Relaxed structures: amorphous Si59H34C7 at 2.000 g/cm³

A learned potential made each cell by melting and quenching, and DFT then relaxed it at 0 K.

A cell of the glass, at a fixed density (C9H44Si76), relaxed in r2SCAN+rVV10:
129
Lattice="12.3829 0 0 0 12.3829 0 0 0 12.3829" pbc="T T T"
H 5.14 6.18 0.046
Si 0.02 8.681 0.331
Si 7.687 0.383 0.496
C 7.31 2.227 0.509
Si 0.567 6.439 0.539
Si 9.281 8.347 0.486
H 8.184 2.791 0.845
H 9.69 6.925 0.755
Si 3.821 9.654 0.756
Si 3.77 1.83 0.968
H 9.717 4.457 0.965
Si 1.419 1.89 1.126
H 4.46 3.14 1.08
H 7.438 6.032 1.119
C 5.288 6.099 1.129
Si 2.231 8.008 1.051
Si 7.065 8.448 1.121
H 6.497 2.437 1.208
Si 11.064 11.778 1.267
Si 1.01 11.988 1.257
H 5.189 5.042 1.397
H 4.46 6.635 1.608
C 6.643 6.644 1.559
Si 10.757 9.522 1.82
Si 12.05 2.901 2.288
Si 0.597 5.063 2.379
H 6.776 6.553 2.642
H 3.557 3.84 2.693
Si 7.797 12.021 2.706
Si 4.503 10.555 2.808
Si 4.216 0.536 2.897
H 7.436 4.201 2.901
H 8.927 3.227 3.032
Si 6.781 9.941 2.974
H 9.005 4.993 3.23
Si 1.557 8.371 3.251
Si 10.065 12.334 3.282
C 8.397 4.104 3.41
Si 1.186 10.983 3.4
Si 2.537 4.513 3.532
H 9.175 7.397 3.481
Si 10.45 8.142 3.724
H 4.072 6.383 3.769
Si 12.316 6.757 3.835
Si 6.236 0.871 3.975
Si 2.278 0.636 4.247
H 6.65 2.278 4.182
Si 1.155 2.698 4.173
Si 2.995 9.697 4.409
H 8.231 3.989 4.482
C 3.467 5.828 4.496
H 11.142 4.403 4.622
H 6.26 6.228 4.611
Si 11.532 11.011 4.579
H 2.81 6.539 4.995
Si 10.3 1.332 5.149
H 4.293 2.727 5.069
H 7.927 6.599 5.077
H 4.138 5.411 5.245
Si 6.957 9.869 5.33
Si 11.602 3.189 5.369
C 6.918 6.433 5.458
H 5.535 3.825 5.714
H 9.524 5.241 5.813
Si 10.734 9.245 5.785
C 4.728 3.141 5.979
Si 6.253 12.06 5.96
H 6.945 5.542 6.093
Si 12.378 6.621 6.144
Si 11.934 0.046 6.359
Si 8.521 0.415 6.395
Si 6.309 7.922 6.423
Si 1.922 0.103 6.451
H 3.955 3.667 6.54
Si 8.915 10.487 6.476
H 5.131 2.336 6.595
H 4.828 7.81 6.599
Si 2.38 10.113 6.659
Si 0.332 8.86 6.928
Si 10.327 5.597 7.013
H 2.992 6.327 7.245
Si 1.639 5.804 7.562
Si 11.351 3.581 7.669
H 5.183 5.893 7.863
H 6.104 4.373 8.097
Si 5.092 12.122 8.064
Si 2.358 1.588 8.184
H 7.216 2.527 8.185
Si 1.228 3.646 8.249
Si 8.152 1.401 8.452
C 5.341 5.031 8.512
Si 3.909 10.121 8.527
H 4.41 4.472 8.6
Si 7.276 8.058 8.578
Si 11.353 12.261 8.611
Si 8.334 10.135 8.708
Si 8.937 6.332 8.777
Si 0.545 7.505 8.79
Si 10.307 1.952 9.009
Si 4.428 1.669 9.271
Si 7.013 11.923 9.342
H 5.64 5.364 9.505
Si 1.002 0.35 9.601
Si 5.256 8.462 9.749
Si 10.95 6.953 9.767
H 4.443 7.233 9.945
Si 2.146 10.754 9.979
Si 10.137 10.839 10.049
H 7.467 3.715 10.084
Si 1.303 3.95 10.527
Si 8.276 4.88 10.517
Si 1.353 8.709 10.616
H 3.123 5.625 10.78
H 3.766 3.975 10.92
H 2.665 8.081 10.984
Si 11.925 5.35 11.147
Si 10.65 8.816 11.056
C 2.93 4.629 11.195
Si 0.643 1.88 11.34
Si 10.715 2.067 11.292
H 7.349 5.775 11.279
Si 4.183 0.63 11.415
Si 6.155 11.727 11.505
Si 9.753 0.005 11.843
Si 5.717 9.434 11.85
H 7.008 2.578 11.9
Si 10.041 4.195 11.921
Si 2.682 11.346 12.116
H 2.903 4.714 12.287

A cell of the glass, at a fixed density (C9H44Si77), relaxed in r2SCAN+rVV10:
130
Lattice="12.4334 0 0 0 12.4334 0 0 0 12.4334" pbc="T T T"
Si 5.008 10.363 0.033
Si 10.485 8.196 0.067
H 0.692 9.643 0.305
Si 9.656 2.494 0.608
C 1.585 10.18 0.607
Si 3.501 6.584 0.691
Si 6.987 7.369 0.704
Si 4.35 4.421 0.824
Si 7.365 2.748 0.924
H 1.293 11.146 1.015
H 11.326 12.23 1.125
Si 6.574 4.892 1.341
H 2.112 9.606 1.372
Si 3.1 0.852 1.494
Si 10.092 0.466 1.642
Si 8.247 11.451 1.563
Si 10.548 4.392 1.657
Si 0.397 3.999 1.813
H 1.706 0.614 1.992
Si 0.93 6.224 1.999
Si 4.505 11.507 1.994
Si 11.073 8.878 2.263
H 12.057 9.992 2.268
Si 3.907 2.79 2.519
Si 6.136 2.073 2.817
Si 2.962 6.908 2.902
Si 7.501 8.002 2.884
Si 9.038 9.714 2.869
Si 6.491 12.24 2.889
H 2.747 8.322 3.321
H 4.524 9.286 3.513
Si 11.904 7.084 3.565
Si 6.371 4.868 3.779
Si 10.206 5.38 3.781
Si 10.052 0.737 3.954
Si 0.567 3.576 4.1
Si 5.874 9.11 4.103
H 6.427 10.505 4.189
Si 8.135 6.282 4.275
H 1.95 10.911 4.305
Si 4.19 5.574 4.363
Si 2.87 3.609 4.497
Si 9.403 11.003 4.731
H 0.605 0.464 4.836
Si 7.868 0.37 4.898
Si 12.045 1.571 4.933
Si 6.626 2.75 5.003
H 3.285 11.871 4.984
C 2.572 11.069 5.188
H 3.122 10.151 5.408
H 11.564 10.151 5.393
Si 11.361 4.573 5.652
Si 0.862 7.572 5.664
H 0.866 9.06 5.676
H 2.81 1.571 5.823
C 10.608 10.231 5.931
H 1.936 11.334 6.037
C 3.049 2.616 6.088
Si 8.675 2.871 6.223
Si 8.124 7.483 6.244
H 5.317 11.304 6.227
Si 6.018 8.371 6.286
Si 4.655 6.464 6.444
Si 4.848 2.685 6.612
Si 10.069 8.598 6.638
Si 11.516 6.691 6.756
H 12.111 12.253 6.817
Si 11.898 2.671 7.016
Si 10.808 11.622 7.172
Si 8.925 0.664 7.252
Si 2.559 6.953 7.314
Si 5.674 10.421 7.376
H 4.75 0.394 7.529
Si 1.816 3.003 7.515
Si 5.48 4.648 7.657
H 1.489 9.561 7.79
C 5.086 1.362 7.909
H 3.326 10.713 7.928
Si 7.729 4.19 8.011
H 9.924 8.875 8.099
H 12.255 9.957 8.109
H 6.128 1.294 8.223
Si 8.546 6.338 8.209
C 4.141 10.193 8.441
Si 7.502 11.543 8.425
H 2.064 1.962 8.567
C 0.792 9.81 8.591
Si 2.172 5.037 8.699
H 1.445 11.868 8.701
H 4.478 1.609 8.787
Si 10.543 1.656 8.792
H 8.414 10.408 8.767
Si 10.756 6.464 8.908
Si 3.555 8.452 8.907
H 0.676 8.938 9.242
H 4.275 10.709 9.4
C 1.219 11.035 9.383
Si 10.999 11.88 9.461
Si 4.321 4.944 9.638
H 11.019 7.741 9.627
H 2.144 10.824 9.927
Si 7.471 7.245 10.018
Si 5.14 7.157 10.068
H 2.623 8.616 10.057
Si 7.79 3.605 10.253
H 9.861 11.389 10.272
C 0.132 11.44 10.363
Si 11.124 4.904 10.524
Si 7.324 0.076 10.568
H 2.51 0.646 10.677
Si 9.946 2.922 10.666
Si 0.964 4.909 10.744
H 8.702 0.624 10.778
H 12.326 10.599 11.022
H 0.44 12.269 11.01
Si 6.404 2.104 11.318
Si 4.386 3.223 11.254
H 4.225 10.964 11.343
H 1.131 7.991 11.538
H 11.492 8.653 11.508
Si 7.933 5.564 11.604
Si 8.322 8.712 11.667
Si 2.771 1.641 11.752
H 12.17 2.217 11.821
Si 7.268 10.744 12.041
Si 0.963 3.015 12.152
Si 1.396 6.685 12.177
Si 4.97 8.035 12.22
H 2.228 10.319 12.17
Si 10.134 5.898 12.362

A cell of the glass, at a fixed density (C9H44Si76), relaxed in r2SCAN+rVV10:
129
Lattice="12.3829 0 0 0 12.3829 0 0 0 12.3829" pbc="T T T"
Si 9.767 10.732 0.052
Si 3.577 10.156 0.33
Si 0.623 0.477 0.444
Si 11.11 5.896 0.446
H 1.664 6.823 0.477
Si 8.851 6.318 0.693
Si 2.466 5.642 0.879
H 10.964 4.529 1.028
C 5.33 10.638 0.982
Si 5.631 4.337 1.123
Si 9.18 2.367 1.158
Si 7.652 0.646 1.284
Si 4.561 2.277 1.299
Si 7.928 4.323 1.323
Si 6.754 9.392 1.269
Si 4.638 6.459 1.405
H 1.463 9.993 1.648
Si 1.095 3.879 1.731
C 2.534 9.942 1.886
Si 10.645 10.528 2.147
Si 8.336 10.922 2.164
H 2.689 12.082 2.253
Si 11.95 6.966 2.431
H 2.698 8.991 2.407
Si 11.925 0.068 2.518
H 1.019 7.252 2.531
Si 2.767 2.624 2.653
C 2.986 11.145 2.733
Si 6.097 1.423 2.845
Si 5.795 7.975 2.855
Si 4.833 10.939 2.854
Si 8.909 5.715 3.023
Si 10.442 1.869 3.06
H 2.225 1.356 3.215
Si 10.953 8.745 3.535
Si 12.052 3.468 3.601
H 2.545 11.139 3.73
C 4.926 9.317 3.821
C 5.782 12.235 3.822
H 3.701 5.31 3.87
Si 11.057 5.497 3.986
H 3.934 9.038 4.187
Si 7.568 11.723 4.241
Si 7.418 7.112 4.278
Si 5.936 3.178 4.425
Si 3.693 3.894 4.354
H 2.511 7.043 4.404
H 12.097 9.182 4.402
Si 0.332 0.013 4.724
H 5.542 9.467 4.717
Si 7.46 4.874 4.76
Si 9.248 0.837 4.876
H 1.833 8.543 5.099
H 1.456 11.522 5.142
H 3.44 0.385 5.205
Si 9.323 8.242 5.16
C 2.206 7.542 5.324
Si 0.594 2.328 5.441
Si 4.88 0.117 5.486
H 1.417 6.957 5.802
H 4.751 5.554 6
H 3.059 7.611 6.001
Si 10.829 11.841 5.951
Si 10.394 6.368 6.059
Si 2.347 3.61 6.245
Si 5.842 2.026 6.421
Si 7.487 11.072 6.516
Si 8.715 4.876 6.703
Si 9.517 9.993 6.739
H 6.362 7.783 6.867
Si 5.273 10.694 6.943
Si 7.992 1.199 6.952
H 11.467 6.679 7.043
H 0.571 9.668 7.119
Si 11.754 2.677 7.445
Si 4.782 5.116 7.425
H 2.331 9.78 7.37
Si 4.039 2.914 7.675
Si 9.486 2.933 7.653
H 1.025 12.35 7.719
Si 11.987 0.418 7.795
C 1.384 9.482 7.825
H 4.04 6.184 8.145
H 1.414 8.418 8.067
Si 6.967 5.242 8.206
H 0.798 5.277 8.217
Si 6.722 7.543 8.3
H 8.019 8.249 8.509
H 1.222 10.065 8.732
Si 5.323 11.833 8.948
H 11.307 8.675 9.042
Si 10.195 9.646 8.964
Si 0.25 4.191 9.079
H 3.745 8.456 9.117
H 2.469 6.409 9.173
Si 8.648 0.487 9.277
Si 5.135 1.819 9.43
Si 10.763 11.845 9.436
H 4.116 11.429 9.736
Si 6.786 3.529 9.801
Si 5.072 8.326 9.754
Si 8.977 2.696 9.942
H 11.471 6.965 9.9
H 9.698 5.451 10.178
Si 1.845 2.918 10.261
C 2.337 6.381 10.254
H 5.462 9.657 10.272
Si 7.165 11.38 10.304
Si 11.177 5.602 10.412
H 2.013 11.756 10.377
H 1.264 6.417 10.464
H 0.877 8.772 10.606
H 2.755 7.284 10.698
Si 8.616 9.551 10.708
Si 2.982 4.805 11.092
Si 5.372 4.696 11.225
H 11.725 8.697 11.501
C 0.373 9.055 11.528
Si 11.033 0.112 11.629
Si 4.349 1.197 11.612
Si 5.51 6.954 11.571
H 0.375 10.142 11.629
Si 10.537 2.396 11.676
Si 2.573 12.046 11.726
H 3.549 8.975 11.815
Si 7.566 7.949 12.028
Si 0.476 2.721 12.157
Si 6.059 12.073 12.274
H 0.884 8.605 12.379

A cell of the glass, at a fixed density (C9H44Si76), relaxed in r2SCAN+rVV10:
129
Lattice="12.3829 0 0 0 12.3829 0 0 0 12.3829" pbc="T T T"
H 6.681 3.728 0.044
Si 1.61 8.735 0.002
Si 11.288 3.632 0.13
Si 8.649 1.007 0.269
Si 2.672 3.59 0.385
Si 5.191 1 0.735
Si 2.894 1.308 0.716
Si 6.956 2.522 0.85
H 3.343 6.863 0.93
H 3.852 4.296 0.951
Si 12.011 11.832 0.98
Si 10.92 6.931 1.124
H 6.738 8.316 1.121
Si 0.758 4.561 1.169
Si 9.676 4.917 1.206
Si 6.539 6.875 1.484
Si 1.748 12.062 1.873
Si 2.001 9.754 2.036
Si 5.666 10.418 1.979
Si 4.268 6.899 2.093
Si 9.914 8.837 2.097
Si 8.901 0.172 2.42
Si 8.051 10.362 2.402
H 5.591 4.582 2.471
C 7.075 2.993 2.688
H 4.871 3.019 2.768
Si 11.991 9.861 2.795
Si 5.371 0.153 2.875
H 1.422 6.967 2.876
Si 12.353 7.333 2.913
C 5.724 3.655 3.031
H 3.883 5.806 3.02
Si 8.484 4.221 3.133
Si 4.016 9.018 3.102
Si 0.959 3.789 3.457
Si 7.545 6.345 3.536
Si 7.222 1.305 3.56
Si 10.388 1.008 4.031
H 5.628 3.903 4.094
Si 9.237 7.828 4.115
Si 0.24 1.634 4.247
Si 1.845 12.374 4.157
Si 3.927 0.813 4.516
H 6.463 6.331 4.559
H 4.045 2.28 4.651
Si 8.294 9.938 4.678
Si 9.821 3.242 4.79
Si 11.185 6.7 4.784
Si 11.802 4.508 5.099
Si 11.769 10.226 5.112
H 2.181 5.869 5.201
H 2.45 3.379 5.35
H 3.876 5.397 5.339
C 7.106 1.328 5.436
Si 9.92 11.478 5.352
Si 4.036 8.709 5.523
H 4.832 7.453 5.634
H 4.434 0.209 5.778
H 6.559 0.437 5.755
H 6.542 2.197 5.786
C 2.915 5.397 5.865
H 8.064 1.311 5.953
Si 1.38 10.953 5.957
H 6.133 4.408 6.07
Si 11.998 8.206 6.248
C 2.518 3.986 6.267
H 7.467 7.365 6.264
H 4.464 3.092 6.606
Si 1.914 8.761 6.609
Si 0.137 1.707 6.658
H 3.029 6.027 6.756
Si 7.297 10.362 6.768
C 6.283 5.036 6.948
H 5.598 5.883 6.911
Si 9.215 3.2 7.04
Si 0.758 3.92 7.003
H 7.308 5.4 6.955
C 3.572 3.374 7.172
Si 8.065 8.216 7.324
Si 5.003 10.035 7.261
Si 1.752 0.204 7.531
H 7.809 3.132 7.456
Si 9.224 11.593 7.568
H 3.222 2.47 7.68
H 9.825 4.414 7.654
Si 10.332 1.297 7.813
H 6.102 4.454 7.848
H 5.034 0.739 7.923
H 3.88 4.092 7.933
Si 10.321 7.958 7.863
Si 4.056 12.017 8.106
H 4.323 7.263 8.483
H 6.214 2.256 8.744
Si 1.523 8.767 8.955
Si 10.257 10.038 8.966
Si 4.925 8.48 9.12
H 6.9 6.146 9.249
Si 1.014 4.508 9.284
Si 7.138 7.61 9.366
Si 0.691 0.312 9.588
Si 10.592 6.436 9.647
Si 0.038 10.486 9.588
H 7.667 1.976 9.73
C 6.654 2.382 9.733
Si 11.21 1.693 9.911
H 4.083 3.526 9.93
Si 0.557 6.736 9.897
H 6.683 3.442 9.991
H 4.858 5.666 9.985
H 7.834 11.934 9.989
Si 11.291 4.093 10.194
Si 2.726 3.222 10.435
Si 3.939 11.488 10.415
H 6.042 1.843 10.461
Si 3.135 9.294 10.53
Si 2.487 0.878 10.877
C 4.583 5.894 11.012
Si 8.889 7.572 10.958
H 3.496 5.985 11.087
H 7.411 5.048 11.211
Si 9.624 9.771 11.245
H 5.035 6.838 11.319
Si 7.934 11.507 11.425
H 4.934 5.099 11.666
Si 12.002 10.065 11.834
Si 5.658 11.32 12.081
Si 10.899 1.308 12.24
Si 7.984 5.887 12.289
Si 0.529 6.654 12.283

A cell of the glass, at a fixed density (C9H44Si77), relaxed in r2SCAN+rVV10:
130
Lattice="12.4334 0 0 0 12.4334 0 0 0 12.4334" pbc="T T T"
Si 11.623 11.706 0.234
Si 1.477 11.84 0.437
Si 3.979 1.835 0.595
Si 5.945 3.204 0.735
Si 11.598 4.616 0.834
Si 9.286 4.84 1.238
Si 11.043 8.245 1.196
Si 4.559 10.474 1.187
Si 2.323 9.851 1.273
Si 0.298 6.579 1.392
Si 12.264 2.497 1.538
Si 3.938 6.731 1.459
Si 8.982 7.171 1.638
Si 1.954 1.308 1.728
Si 10.648 10.475 1.911
Si 8.472 11.423 1.999
Si 7.808 3.292 2.264
H 2.596 3.683 2.69
Si 2.091 6.104 2.786
Si 8.8 1.18 2.897
H 5.54 0.182 3.133
H 5.696 2.048 3.053
Si 5.529 6.93 3.141
H 5.039 3.704 3.225
H 5.892 5.482 3.227
Si 7.577 7.951 3.34
Si 5.156 11.192 3.32
Si 10.987 1.853 3.381
C 2.16 4.35 3.437
Si 1.675 9.66 3.548
H 7.532 3.863 3.613
H 9.716 4.98 3.626
Si 7.26 10.24 3.617
C 5.154 2.73 3.7
H 1.174 3.965 3.712
H 11.418 6.836 3.84
H 4.175 2.307 3.889
Si 11.906 10.549 3.875
Si 1.946 0.767 3.992
H 12.13 5.263 4.234
H 10.852 2.999 4.318
H 2.79 4.319 4.327
C 11.385 5.998 4.543
Si 2.224 7.616 4.545
Si 3.103 11.256 4.483
Si 12.195 0.292 4.594
H 5.719 2.845 4.621
C 10.009 5.38 4.598
H 2.367 1.977 4.725
H 7.901 7.473 4.718
H 9.25 6.104 4.899
H 9.973 8.317 4.892
Si 8.146 0.717 5.134
H 6.666 0.817 5.123
Si 4.457 7.278 5.182
H 9.971 4.542 5.297
H 4.349 1.087 5.396
Si 10.383 9.662 5.385
H 4.175 3.574 5.527
H 11.693 6.387 5.517
Si 8.365 10.829 5.56
H 7.131 4.727 5.689
H 1.296 7.308 5.665
H 4.435 5.932 5.847
H 3.115 11.16 5.968
H 11.946 0.404 6.062
H 0.471 2.751 6.23
H 0.866 4.495 6.248
C 4.408 1.561 6.376
H 2.773 2.996 6.407
C 3.869 2.99 6.389
H 5.463 1.524 6.671
Si 8.883 2.272 6.712
C 0.287 3.704 6.729
H 11.659 3.939 6.674
H 4.355 9.93 6.738
Si 5.207 8.727 6.854
Si 7.647 4.321 7.034
H 10.458 5.828 7.003
H 3.853 0.93 7.075
H 0.82 9.194 7.395
Si 7.279 9.714 7.39
H 0.028 7.612 7.46
Si 10.795 9.4 7.64
H 0.578 3.632 7.778
Si 9.228 5.884 7.831
C 0.051 8.61 7.912
Si 4.366 3.824 7.96
H 0.015 0.374 8.056
Si 7.51 1.145 8.204
H 2.149 1.376 8.175
H 2.871 10.25 8.16
C 6.229 4.263 8.297
H 1.755 5.784 8.276
Si 8.88 8.197 8.306
Si 9.873 1.239 8.623
Si 4.617 7.472 8.746
Si 3.155 5.642 8.788
Si 6.774 11.517 8.863
Si 1 0.939 9.015
H 0.354 8.496 8.956
Si 10.333 11.29 9.013
Si 6.298 5.94 9.141
Si 6.384 2.745 9.451
Si 4.159 2.099 9.561
Si 3.253 10.568 9.563
Si 4.768 12.26 9.828
Si 9.99 5.508 10.017
Si 8.5 11.614 10.439
Si 9.52 7.825 10.538
Si 1.493 11.633 10.522
Si 0.428 2.492 10.643
Si 4.367 8.83 10.657
Si 11.849 10.62 10.661
Si 9.292 1.374 10.885
Si 12.043 4.74 10.889
Si 2.983 5.095 11.075
Si 2.741 2.788 11.255
Si 11.632 8.393 11.338
Si 7.445 2.627 11.441
Si 6.792 6.051 11.364
Si 8.528 4.609 11.518
Si 1.044 6.661 11.586
Si 11.304 1.485 12.113
Si 7.832 7.901 12.18
Si 6.097 9.43 12.186
Si 5.058 12.31 12.211
Si 2.813 8.074 12.269
Si 4.912 5.231 12.414
Si 7.289 11.408 12.39

A cell of the glass, at a fixed density (C9H44Si76), relaxed in r2SCAN+rVV10:
129
Lattice="12.3829 0 0 0 12.3829 0 0 0 12.3829" pbc="T T T"
Si 12.092 2.403 0.033
Si 2.836 0.204 0.189
Si 8.407 0.834 0.185
Si 3.418 10.325 0.242
H 0.933 5.54 0.44
Si 6.616 2.318 0.493
H 4.276 7.39 0.536
H 2.277 3.739 0.733
H 4.006 3.353 0.799
C 3.28 4.173 0.804
Si 8.092 7.696 0.817
Si 8.979 5.528 0.997
Si 5.006 0.666 1.072
Si 11.655 9.711 1.089
Si 7.679 11.16 1.107
Si 10.445 1.235 1.182
Si 1.032 0.95 1.358
Si 9.351 9.55 1.559
Si 7.274 4.137 1.881
H 0.348 3.703 2.039
Si 11.784 11.851 2.08
Si 3.464 5.154 2.393
Si 12.228 7.704 2.41
Si 2.954 9.381 2.352
Si 10.615 5.939 2.639
Si 6.596 7.616 2.584
Si 2.126 7.161 2.798
Si 5.734 5.512 3.033
Si 6.268 11.3 3.012
Si 10.235 2.283 3.217
Si 11.799 4.041 3.16
Si 5.083 9.25 3.215
Si 4.517 0.731 3.46
Si 2.085 0.868 3.473
Si 8.095 2.955 3.693
Si 9.568 9.552 3.911
Si 2.204 10.947 4.011
Si 11.254 0.458 4.175
Si 8.019 7.894 4.408
Si 6.223 1.852 4.523
Si 2.978 4.161 4.454
Si 11.666 8.655 4.464
Si 9.472 6.109 4.704
Si 2.915 6.482 4.946
Si 9.471 11.612 4.99
Si 7.245 12.191 4.979
Si 0.743 3.927 5.096
Si 0.657 1.576 5.25
Si 4.384 8.294 5.268
Si 4.096 11.535 5.283
Si 6.192 5.095 5.376
Si 8.347 4.27 5.562
Si 0.788 9.966 5.589
Si 4.828 3.319 5.721
Si 11.113 7.027 6.012
Si 6.533 8.43 6.066
H 5.881 6.214 6.286
Si 6.089 10.707 6.318
H 10.845 2.965 6.704
Si 0.505 5.717 6.678
C 2.108 6.715 6.663
Si 2.423 8.617 6.659
Si 3.376 0.337 7.151
H 10.569 7.704 7.215
Si 9.88 11.567 7.246
Si 1.099 0.727 7.332
Si 9.512 3.199 7.354
H 6.927 7.836 7.358
Si 12.233 11.16 7.426
H 3.092 4.949 7.531
H 4.098 6.394 7.562
Si 4.646 2.204 7.729
C 3.069 6.039 7.668
H 9.141 8.506 7.949
H 0.269 5.195 8.057
Si 8.827 1.108 8.252
H 10.059 5.384 8.382
H 6.512 5.625 8.419
Si 8.853 9.874 8.429
Si 6.569 10.262 8.564
H 2.754 6.228 8.697
C 9.709 4.419 8.756
H 5.625 7.114 8.843
H 12.142 8.448 8.828
Si 6.575 1.387 8.91
H 5.844 9.011 8.919
Si 2.673 9.484 8.862
Si 3.626 11.61 9.141
C 6.052 6.193 9.231
Si 0.393 9.736 9.233
H 8.759 4.579 9.272
Si 0.69 1.633 9.431
H 0.484 3.11 9.437
H 10.437 4.044 9.485
H 10.572 7.463 9.462
H 5.263 5.6 9.688
H 3.341 8.436 9.678
Si 3.98 2.911 9.865
H 3.112 4.112 10.015
H 6.803 6.436 9.983
Si 5.774 11.824 9.994
H 0.655 6.935 10.092
H 9.008 7.123 10.234
Si 2.723 0.999 10.394
C 10.088 7.136 10.379
Si 9.41 0.497 10.453
H 6.91 4.224 10.502
Si 9.564 10.537 10.502
H 10.435 6.142 10.638
Si 6.188 2.935 10.659
H 2.096 6.117 10.682
Si 11.706 0.576 10.967
C 1.213 6.68 10.996
H 10.344 7.828 11.187
Si 11.817 10.559 11.204
H 3.934 6.772 11.288
H 0.003 4.941 11.46
H 1.557 7.613 11.457
H 5.256 7.931 11.53
H 2.85 9.5 11.526
H 8.616 9.929 11.478
C 0.369 5.853 11.941
H 7.483 8.018 11.882
C 4.721 7.088 11.968
H 9.549 4.933 12.142
H 5.42 6.265 12.136
H 3.45 4.797 12.308
H 11.879 6.41 12.292
Si 5.679 11.1 12.251
